Relaxed structures: amorphous La oxynitride with 13% N

A learned potential made each cell by melting and quenching, and DFT then relaxed it at 0 K.

A cell of the glass, with its volume free (La42N8O51), relaxed in r2SCAN+rVV10:
101
Lattice="12.3368 0 0 0 12.3368 0 0 0 12.3368" pbc="T T T"
La 0.218 1.821 0.159
La 2.196 7.73 0.259
O 6.302 6.4 0.445
La 11.023 6.857 0.644
La 8.221 4.858 0.822
La 11.864 10.41 0.855
O 3.643 9.393 0.992
La 6.171 0.911 1.076
O 1.187 12.216 1.316
O 1.579 2.9 1.823
O 10.449 4.827 1.838
O 10.915 1.807 1.935
O 8.999 7.069 1.925
N 0.109 8.215 1.924
N 4.223 12.174 1.874
O 4.8 2.987 2.119
O 3.039 6.244 2.187
La 8.539 9.23 2.15
N 6.199 8.829 2.39
La 5.58 6.606 2.73
O 10.301 10.856 2.705
O 7.641 1.369 2.852
O 7.286 5.034 2.874
La 2.452 0.779 3.011
La 11.827 3.597 3.159
La 4.475 10.164 3.211
La 3.092 4.189 3.26
La 9.75 0.602 3.606
La 1.298 7.204 3.688
La 6.621 3.155 4.003
La 9.238 6.15 4.081
O 3.184 8.451 4.405
N 9.024 8.625 4.535
La 11.119 9.552 4.549
O 11.573 5.615 4.595
O 4.828 4.77 4.692
O 2.158 2.462 4.781
O 2.018 11.62 4.849
O 11.26 2.124 4.883
O 5.903 10.978 4.938
O 2.13 5.493 5.271
N 8.427 4.224 5.392
O 6.334 6.947 5.599
O 0.495 8.284 5.703
O 11.146 11.537 5.655
La 6.999 9.145 5.849
O 8.639 0.861 5.905
La 0.637 0.825 6.036
La 3.986 6.862 6.109
La 2.259 9.781 6.229
La 6.437 0.351 6.354
O 5.737 2.699 6.375
La 9.768 2.844 6.533
La 3.343 3.458 6.582
La 6.697 4.93 6.814
La 0.203 5.879 6.751
O 4.476 9.003 6.98
O 7.603 10.826 7.506
La 9.772 11.747 7.59
O 2.271 1.68 7.703
O 11.239 4.105 7.837
O 4.541 5.38 7.87
O 1.655 4.455 7.954
O 11.706 0.841 8.067
O 2.084 7.473 8.205
O 2.178 10.831 8.37
O 5.637 0.555 8.556
O 10.734 6.899 8.916
O 7.69 4.474 8.961
La 0.512 2.772 9.14
O 10.718 10.066 9.059
La 3.464 0.371 9.208
La 3.895 8.981 9.225
O 8.46 0.814 9.425
La 0.269 8.187 9.538
La 9.957 4.828 9.706
La 2.84 5.515 9.702
La 6.464 2.517 9.845
La 6.848 11.204 9.835
La 0.193 11.469 9.809
La 9.246 8.447 10.204
N 6.897 8.632 10.158
La 6.247 6.17 10.456
O 4.593 10.784 10.539
O 4.865 4.205 10.578
O 1.67 0.77 10.734
O 10.982 2.899 10.818
O 1.862 3.648 10.922
N 4.03 7.318 10.89
O 0.603 6.661 11.147
O 4.773 1.386 11.278
O 8.975 6.208 11.277
N 1.155 9.754 11.325
La 9.328 1.114 11.522
O 11.294 12.231 11.647
O 7.603 2.785 11.881
O 7.526 11.842 12.031
La 3.657 3.124 12.217
La 5.673 8.829 12.305
O 10.078 8.971 12.32
La 2.979 11.376 12.288

A cell of the glass, with its volume free (La41N7O51), relaxed in r2SCAN+rVV10:
99
Lattice="12.0003 0 0 0 12.0003 0 0 0 12.0003" pbc="T T T"
O 9.204 1.877 0.077
La 8.567 8.362 0.297
La 5.591 6.149 0.401
La 11.524 2.127 0.561
O 10.297 6.408 0.574
O 3.4 7.111 0.567
La 8.779 4.647 0.857
O 6.147 8.476 0.926
La 5.894 1.983 0.993
La 2.689 4.634 0.98
La 8.849 11.772 1.249
La 3.881 9.258 1.41
O 10.693 9.7 1.365
O 1.415 2.895 1.887
N 3.036 11.671 1.94
La 11.83 7.549 1.975
La 0.615 11.124 2.018
O 4.54 3.542 2.193
O 7.251 5.681 2.214
O 10.739 0.633 2.356
O 10.192 3.679 2.449
N 7.247 1.128 2.581
O 1.377 5.823 2.562
O 4.75 6.599 2.904
O 1.867 8.831 2.903
O 8.008 10.225 3.076
La 6.879 8.057 3.213
La 3.292 1.69 3.323
O 9.509 7.631 3.403
La 0.198 4.022 3.596
La 5.741 4.753 3.914
La 9.028 2.138 4.067
La 2.907 6.939 4.142
La 6.351 11.634 4.143
O 5.129 9.38 4.173
La 10.063 9.946 4.308
O 0.377 11.021 4.318
O 1.575 2.307 4.676
La 2.65 10.281 4.838
O 4.134 0.06 5.023
O 7.859 4.088 5.032
O 4.558 2.834 5.157
La 9.167 6.208 5.172
O 10.832 3.148 5.342
O 1.149 5.496 5.324
O 9.862 0.091 5.364
O 7.127 7.106 5.361
La 0.057 0.863 5.739
O 7.269 1.136 5.661
O 4.256 5.582 5.686
O 10.943 8.407 5.848
La 2.604 3.865 6.199
N 2.93 8.482 6.558
La 5.864 8.974 6.585
O 8.127 9.852 6.644
La 6.435 3.066 6.657
O 1.879 11.575 6.754
La 0.867 7.268 6.971
La 3.9 0.783 7.265
La 8.541 0.142 7.36
La 10.938 3.846 7.519
O 9.912 6.217 7.531
O 0.967 2.631 7.569
La 9.992 8.911 7.867
O 4.033 3.204 8.031
La 4.49 6.034 8.048
O 5.013 10.788 7.997
N 9.998 1.885 8.095
O 2.045 5.583 8.24
O 6.514 4.671 8.423
O 6.044 7.746 8.519
La 2.523 10.036 8.493
O 6.848 1.704 8.564
O 10.504 10.973 8.749
N 0.66 8.571 8.995
La 0.042 0.814 9.14
La 7.956 6.312 9.117
O 2.538 0.574 9.206
La 1.988 3.643 9.649
La 8.711 2.533 9.979
La 5.306 3.08 9.993
O 9.455 4.684 10.118
O 9.681 8.067 10.138
O 11.826 2.839 10.299
O 4.257 5.387 10.345
La 5.859 10.447 10.312
La 11.232 6.224 10.516
La 2.427 7.41 10.598
N 3.646 9.847 10.931
La 11.407 9.849 10.859
O 5.446 0.564 11.174
O 1.299 5.291 11.193
O 3.36 2.749 11.389
O 7.556 6.542 11.358
O 8.09 10.43 11.416
N 0.364 0.01 11.544
La 2.949 0.292 11.504
O 6.792 3.7 11.718
O 0.516 8.022 11.847

A cell of the glass, with its volume free (La42N8O51), relaxed in r2SCAN+rVV10:
101
Lattice="12.1585 0 0 0 12.1585 0 0 0 12.1585" pbc="T T T"
N 10.65 11.15 0.016
La 2.629 6.699 0.058
La 11.456 8.807 0.161
O 7.457 10.759 0.166
O 10.407 6.66 0.257
La 2.684 10.47 0.304
La 11.917 1.032 0.421
La 5.736 0.211 0.75
La 5.839 4.994 0.84
O 7.297 7.098 0.756
O 0.871 3.104 1.056
O 1.619 12.117 1.585
La 2.948 2.12 1.694
O 4.439 9.908 1.687
O 1.033 6.31 1.815
O 1.415 9.277 1.793
La 8.985 2.564 1.865
O 10.455 4.383 1.86
La 8.942 11.016 1.981
N 4.327 6.354 2.176
La 9.167 6.422 2.205
O 7.422 0.788 2.264
O 4.982 3.266 2.301
O 7.744 4.532 2.383
O 10.38 9.149 2.364
O 10.759 0.91 2.53
O 4.478 0.543 2.669
La 5.77 8.268 2.657
La 0.369 4.398 3.001
La 0.08 10.736 3.101
La 2.126 7.657 3.332
O 7.601 9.613 3.327
O 2.285 3.322 3.633
La 3.6 10.907 3.787
La 4.245 4.59 3.96
La 6.102 1.499 4.136
O 0.304 8.556 4.619
La 9.358 9.097 4.724
N 9.135 6.681 4.767
N 4.309 8.736 4.821
La 8.56 4.138 4.917
O 1.891 5.904 4.925
O 10.77 11.037 4.87
La 11.046 1.402 4.966
O 1.612 11.362 4.955
O 6.203 3.646 5.058
N 11.205 3.971 5.141
N 8.743 1.732 5.223
O 5.002 11.923 5.351
La 11.508 6.536 5.605
O 3.693 2.71 5.875
La 1.595 3.814 6.313
La 3.404 7.123 6.562
O 7.872 9.187 6.564
La 5.642 9.989 6.583
La 0.208 10.055 6.567
La 2.861 0.583 6.794
O 5.5 5.943 6.819
La 7.59 6.764 6.883
N 0.488 1.855 6.99
O 10.809 8.181 7.159
La 8.383 0.588 7.289
La 5.243 3.548 7.268
O 8.482 4.676 7.266
O 0.153 5.427 7.595
O 1.669 8.293 7.749
La 10.604 3.783 7.811
O 10.466 11.215 7.892
O 4.325 11.308 8.046
O 4.607 8.423 8.058
O 1.47 11.274 8.21
O 6.691 1.963 8.33
O 3.368 4.955 8.272
La 9.255 9.387 8.523
O 3.64 2.044 8.614
N 9.65 1.754 8.726
La 11.952 0.728 8.866
La 0.193 7.119 9.173
O 7.375 7.721 9.245
La 2.984 9.67 9.175
O 7.467 10.933 9.318
La 5.058 6.234 9.524
La 5.149 0.677 9.677
La 8.092 3.092 10.005
O 9.973 4.798 9.992
La 2.562 3.435 10.193
O 10.434 8.222 10.152
O 0.444 2.393 10.475
O 6.835 5.008 10.585
O 1.114 5.572 10.754
La 8.691 6.581 10.835
O 4.343 7.914 10.902
La 6.277 9.328 10.863
La 8.895 12.114 10.858
O 1.452 8.783 11.024
O 4.571 10.856 10.97
O 7.015 1.378 11.28
O 3.965 4.993 11.35
O 3.866 1.543 11.688
La 11.496 4.426 11.802
O 9.794 2.197 11.927

A cell of the glass, with its volume free (La42N8O51), relaxed in r2SCAN+rVV10:
101
Lattice="12.242 0 0 0 12.242 0 0 0 12.242" pbc="T T T"
O 10.177 9.431 0.268
O 0.881 9.011 0.363
O 0.738 11.797 0.504
O 8.166 3.276 0.556
O 4.073 0.083 0.821
O 1.43 2.517 0.763
O 4.723 3.05 0.815
O 10.895 2.765 0.865
O 11.105 5.837 0.897
O 7.17 0.193 0.97
O 1.86 5.324 1.037
La 9.228 7.569 1.176
N 4.052 9.385 1.351
O 5.279 6.166 1.492
N 7.331 9.291 1.496
La 9.076 1.861 2.038
La 11.853 10.024 1.993
La 2.223 0.753 2.119
La 0.21 3.988 2.128
La 5.513 11.175 2.157
La 3.356 5.558 2.818
La 5.467 2.289 2.916
La 5.925 7.925 2.871
O 10.334 11.705 3.061
O 10.024 8.669 3.233
O 1.108 11.304 3.442
La 2.807 9.448 3.502
La 8.489 10.51 3.563
O 4.118 0.491 3.733
O 1.286 2.242 3.67
O 7.364 3.05 3.748
N 10.323 2.39 4.136
O 4.443 3.95 4.142
N 0.895 8.393 4.057
O 1.294 4.981 4.29
O 3.833 7.304 4.281
O 7.085 0.172 4.402
O 5.107 9.917 4.359
La 11.985 0.841 4.572
N 7.103 7.24 4.724
La 11.725 9.843 5.139
La 6.786 4.869 5.278
La 11.236 4.223 5.379
O 9.083 5.118 5.448
La 9.262 7.411 5.359
La 8.419 1.76 5.544
La 2.553 3.212 5.661
O 9.358 9.96 5.661
La 1.527 6.877 5.798
La 5.027 11.983 5.776
La 5.352 8.167 6.167
O 0.262 11.544 6.591
N 0.258 2.566 6.71
O 7.123 3.087 6.889
O 0.086 8.582 6.896
O 4.122 1.951 6.998
O 11.814 5.825 7.032
O 6.301 10.227 7.101
O 3.15 8.185 7.174
O 2.534 4.892 7.369
O 5.734 6.04 7.405
O 3.585 11.293 7.548
O 9.334 0.551 7.563
O 8.75 7.841 7.63
La 8.586 10.343 7.767
La 1.672 9.932 8.022
La 11.661 0.867 8.083
La 5.47 3.658 8.388
La 11.022 7.558 8.573
La 0.459 4.313 8.741
La 2.859 1.052 8.834
La 3.526 6.602 8.967
La 5.252 10.441 9.196
La 7.386 6.855 9.413
O 10.027 9.697 9.402
O 0.87 11.762 9.527
La 8.633 1.544 9.662
O 10.672 2.728 9.799
O 0.581 8.575 9.751
O 1.328 2.489 10.037
O 4.189 2.545 10.041
O 7.011 11.989 10.043
O 6.937 3.038 10.117
O 11.357 5.834 10.133
O 1.964 5.505 10.294
O 3.786 8.874 10.331
O 6.847 8.993 10.298
N 5.299 5.998 10.402
O 3.998 11.951 10.369
La 11.652 10.322 10.837
O 10.008 0.059 11.088
La 5.517 1.178 11.482
La 12.057 1.443 11.559
La 2.832 3.743 11.597
La 9.919 4.503 11.574
N 8.216 6.234 11.583
La 8.219 10.673 11.743
La 0.642 6.833 11.783
La 5.344 7.952 11.928
La 2.742 10.445 11.91
La 6.419 4.632 12.136

A cell of the glass, with its volume free (La41N7O51), relaxed in r2SCAN+rVV10:
99
Lattice="12.1443 0 0 0 12.1443 0 0 0 12.1443" pbc="T T T"
La 8.792 5.609 0.017
La 0.066 7.033 0.038
O 4.682 5.064 0.118
O 3.753 9.353 0.187
O 6.808 10.962 0.216
O 4.204 0.342 0.546
O 10.056 0.609 0.621
O 7.115 1.906 0.569
O 10.128 3.597 0.682
O 0.844 11.823 0.761
O 1.326 2.587 0.908
O 1.526 5.555 1.293
O 0.624 8.916 1.36
La 7.521 8.926 1.566
O 10.718 6.236 1.819
La 6.001 0.342 1.942
La 2.411 0.736 2.025
O 9.61 9.593 1.991
La 8.943 2.247 2.088
La 11.959 4.017 2.114
La 11.084 11.317 2.106
La 5.621 5.267 2.19
O 7.541 6.488 2.169
La 2.957 9.079 2.364
N 4.596 7.297 3.135
O 7.309 3.751 3.154
La 2.594 5.792 3.317
La 11.282 8.092 3.293
O 6.605 10.635 3.344
O 9.479 0.457 3.534
N 2.935 11.02 3.594
O 4.731 1.392 3.739
O 10.286 3.405 3.815
La 8.989 5.458 3.778
O 0.659 0.958 3.91
O 1.468 7.809 3.912
O 4.225 4.195 4.016
O 1.194 4.113 4.093
O 11.252 10.258 4.315
O 8.644 8.242 4.381
La 8.701 10.618 4.626
La 6.281 7.689 4.803
La 2.642 2.389 4.868
O 10.839 6.434 4.925
La 6.094 3.119 5.039
La 4.92 11.475 5.138
La 1.1 11.063 5.151
La 10.781 1.491 5.369
O 7.652 5.769 5.724
La 2.677 8.034 5.912
La 0.082 4.938 6.126
O 6.321 1.094 6.257
O 6.911 10.023 6.301
O 4.868 7.108 6.539
O 3.994 9.818 6.477
O 9.468 11.956 6.535
O 3.218 0.629 6.571
La 9.459 7.533 6.59
O 0.197 0.321 6.812
O 2.225 3.437 6.785
N 1.684 6.376 7.119
O 11.275 3.053 7.213
O 5.46 3.845 7.176
O 1.225 9.45 7.226
O 10.807 5.982 7.849
La 7.504 11.839 7.787
La 3.522 5.121 7.955
O 10.555 8.944 7.982
La 5.531 8.809 8.07
La 4.802 1.743 8.158
La 6.963 5.505 8.234
La 2.723 10.954 8.17
La 1.075 2.05 8.293
O 7.776 7.713 8.305
La 11.078 11.264 8.456
O 5.2 11.3 8.646
La 0.35 7.566 8.653
La 10.418 4.108 9.338
O 5.117 6.583 9.269
O 3.617 9.27 9.646
O 8.717 10.776 9.573
O 6.571 1.282 9.744
N 3.819 3.267 9.692
O 10.282 1.116 9.759
N 1.055 11.929 9.781
La 9.265 8.532 10.045
N 0.382 3.402 10.123
N 7.886 4.462 10.168
O 1.933 6.562 10.588
O 11.783 8.99 10.599
O 10.453 6.346 10.782
La 5.983 3.282 11.034
La 8.42 0.458 11.073
La 4.045 7.263 11.136
La 4.942 11.033 11.056
La 11.943 1.411 11.442
La 2.281 4.102 11.398
La 1.41 10.18 11.382
O 7.88 7.827 11.739

A cell of the glass, with its volume free (La42N8O51), relaxed in r2SCAN+rVV10:
101
Lattice="12.2809 0 0 0 12.2809 0 0 0 12.2809" pbc="T T T"
La 7.722 9.044 0.224
O 3.874 7.192 0.32
La 1.588 1.065 0.536
La 5.462 2.19 0.459
O 10.091 8.995 0.528
O 10.481 11.96 0.871
O 7.571 0.765 1.248
La 2.514 5.366 1.199
O 1.574 10.875 1.219
O 10.363 3.131 1.341
La 8.517 4.719 1.346
La 11.306 7.188 1.443
O 7.32 6.949 1.571
O 5.859 9.701 1.608
O 1.592 2.978 2.058
O 4.476 0.658 2.286
La 5.098 7.605 2.263
La 11.613 10.445 2.278
La 9.61 1.204 2.58
O 0.889 6.092 2.823
O 10.074 5.739 2.869
La 3.223 10.962 2.932
La 6.473 11.622 2.853
La 11.88 4.039 3.014
O 3.906 4.909 3.225
O 7.746 3.996 3.553
N 10.603 8.746 3.608
La 3.223 2.297 3.701
La 8.387 7.486 3.673
O 3.792 8.819 3.699
O 11.094 11.951 3.849
O 8.096 0.275 4.2
O 2.218 0.215 4.33
O 10.757 2.46 4.274
O 7.469 9.61 4.367
La 5.738 4.616 4.566
O 6.191 6.961 4.561
La 2.101 5.623 4.848
O 4.98 11.34 4.755
La 9.481 10.692 5.095
La 9.317 3.998 5.332
La 0.197 1.097 5.419
N 1.929 3.327 5.443
O 11.658 5.05 5.354
O 4.937 2.447 5.454
La 11.289 7.391 5.472
La 5.319 9.107 5.468
O 9.002 6.39 5.716
La 6.86 0.76 6.227
O 4.155 5.442 6.221
La 3.39 11.858 6.546
O 1.243 7.193 6.599
O 11.082 9.413 6.691
O 3.182 9.573 6.879
O 1.093 11.671 7.035
N 7.97 2.863 7.085
N 8.777 11.811 7.088
La 3.67 3.34 7.255
La 7.245 6.473 7.281
N 11.819 2.028 7.472
La 0.081 4.32 7.499
O 5.514 7.941 7.647
La 3.333 7.018 7.815
La 0.977 9.501 7.833
O 5.487 11.687 7.782
La 9.732 1.432 8.179
O 8.28 8.174 8.304
O 3.03 1.341 8.435
La 9.649 10.081 8.477
O 2.102 4.931 8.596
La 0.727 0.608 9.136
La 6.304 9.544 9.208
N 11.097 5.25 9.342
O 4.902 4.144 9.352
O 7.538 5.544 9.362
La 7.186 3.274 9.501
O 2.354 8.023 9.607
O 11.246 8.566 9.663
O 10.719 11.826 9.729
La 4.562 0.196 9.944
La 9.423 6.732 10.061
O 1.311 10.725 10.138
La 0.556 6.669 10.257
O 9.279 2.316 10.383
La 2.689 3.427 10.536
O 4.614 10.248 10.576
O 8.115 10.47 10.594
O 6.484 1.278 10.747
O 6.765 7.859 10.903
N 0.66 2.086 10.984
La 5.587 5.797 11.152
La 11.166 3.606 11.275
La 11.594 10.164 11.317
La 8.693 0.332 11.464
La 2.787 9.272 11.568
N 3.55 1.407 11.667
O 1.048 4.965 11.742
O 6.926 4.119 11.963
O 10.105 5.858 12.169
O 0.612 8.208 12.156
O 4.1 4.232 12.259
